Relaxed point defects in Mg2AsN3 (Cmc21)

Each is one defect in a periodic cell, named by the atoms that it adds and removes. Nearby atoms may have rearranged, and its site needn't be the most stable one. Unless it was free, the lattice is the bulk crystal's, which may come from another functional.

One As vacancy (As15Mg32N48, net moment 1 μB), relaxed in r2SCAN:
95
Lattice="9.9299 -5.7448 0 -19.8598 0 0 -9.9299 11.4895 -10.073" pbc="T T T"
As -14.907 6.71 -10.07
As -4.951 6.71 -10.07
Mg -13.238 9.571 -10.072
Mg -6.62 9.571 -10.071
Mg -11.577 6.655 -10.033
Mg -8.281 6.655 -10.033
N -14.948 6.53 -8.223
N -4.91 6.53 -8.223
N -19.859 9.092 -8.248
N -9.929 9.357 -8.23
N -16.425 3.999 -7.981
N -13.434 3.976 -8.02
N -6.423 3.976 -8.02
N -3.433 3.999 -7.981
N -8.452 6.764 -7.95
N -21.08 6.997 -7.997
N -18.637 6.997 -7.998
N -19.859 7.67 -7.964
N -11.406 6.764 -7.95
As -14.915 4.804 -7.559
As -4.943 4.804 -7.559
Mg -18.284 4.89 -7.587
Mg -1.574 4.89 -7.588
Mg -23.081 7.726 -7.59
Mg -16.636 7.726 -7.59
Mg -13.243 7.687 -7.572
Mg -6.614 7.687 -7.573
Mg -11.548 4.695 -7.526
Mg -8.31 4.695 -7.526
As -9.929 7.636 -7.546
N 0.001 2.13 -5.709
N -14.894 4.988 -5.712
N -4.963 4.988 -5.712
N -16.377 1.795 -5.485
N -13.399 1.791 -5.517
N -6.458 1.791 -5.517
N -3.481 1.795 -5.485
N -11.389 4.58 -5.458
N -8.468 4.58 -5.458
N -21.329 4.715 -5.501
N -18.389 4.715 -5.5
Mg -1.64 0.876 -5.087
Mg 1.642 0.876 -5.087
As -14.889 0.965 -5.057
As -4.969 0.965 -5.057
Mg -16.561 3.821 -5.067
Mg -3.296 3.821 -5.066
As -19.859 3.853 -5.058
Mg -11.599 0.963 -5.032
Mg -8.258 0.963 -5.032
As -9.929 3.591 -5.039
Mg -13.242 3.808 -5.036
Mg -6.616 3.808 -5.036
N -14.88 0.775 -3.203
N -4.978 0.775 -3.203
N -19.859 3.642 -3.219
N 0.001 -2.094 -3.108
N -13.398 -1.777 -2.968
N -6.46 -1.777 -2.968
N -3.492 -1.79 -2.952
N 3.494 -1.79 -2.952
N -18.368 1.079 -2.999
N -11.403 1.098 -2.968
N -8.454 1.098 -2.968
N -1.489 1.079 -3
As -19.859 1.905 -2.584
Mg -16.548 1.941 -2.552
Mg -3.309 1.941 -2.552
As -14.885 -0.947 -2.53
Mg -11.568 -0.925 -2.522
Mg -8.289 -0.925 -2.522
As -4.973 -0.947 -2.53
Mg -1.641 -0.937 -2.547
Mg 1.643 -0.937 -2.547
Mg -13.239 1.943 -2.496
As -9.929 1.947 -2.489
Mg -6.619 1.944 -2.496
N -9.929 -3.653 -0.75
N -14.895 -0.748 -0.679
N -4.963 -0.748 -0.679
N 0.001 -3.653 -0.637
N -3.477 -3.951 -0.406
N 3.48 -3.95 -0.406
N -6.463 -3.949 -0.446
N 6.465 -3.949 -0.446
N -11.402 -1.096 -0.435
N -8.456 -1.096 -0.435
N -1.48 -1.066 -0.422
N 1.482 -1.066 -0.422
Mg -8.311 -4.786 -0.045
Mg 8.313 -4.786 -0.045
As -9.929 -1.974 -0.03
Mg -13.248 -1.924 -0.021
Mg -6.61 -1.924 -0.021
As 0.001 -1.919 -0.002
